Relaxed structures from a DFT study of gaseous RuOBr4; name: tetrabromooxoruthenium

They can include metastable forms and fragments. An ion may have rearranged or come apart. Learned potentials proposed many of the starting structures.

The neutral form of RuOBr4 (4 Br, 1 O and 1 Ru atoms, singlet), relaxed in ωB97X-D3(BJ):
6
pbc="F F F"
Ru -0.192 0.003 -0.159
O -1.424 0.022 -1.171
Br -0.762 -1.346 1.719
Br -0.428 1.805 1.381
Br 1.239 -1.817 -0.715
Br 1.569 1.332 -1.055

The cation of RuOBr4 (4 Br, 1 O and 1 Ru atoms, charge +1, doublet), relaxed in ωB97X-D3(BJ):
6
pbc="F F F"
Ru -0.324 -0.578 -0.427
O -1.732 -0.32 -1.154
Br -0.198 -1.583 1.631
Br -0.129 2.377 1.736
Br 1.436 -1.311 -1.765
Br 0.947 1.415 -0.021

The anion of RuOBr4 (4 Br, 1 O and 1 Ru atoms, charge -1, doublet), relaxed in ωB97X-D3(BJ):
6
pbc="F F F"
Ru 0.088 0.027 -0.083
O 1.255 0.38 -1.176
Br -0.409 -2.215 -1.03
Br 0.871 -1.067 1.878
Br 0.293 2.179 1.142
Br -2.099 0.697 -0.731
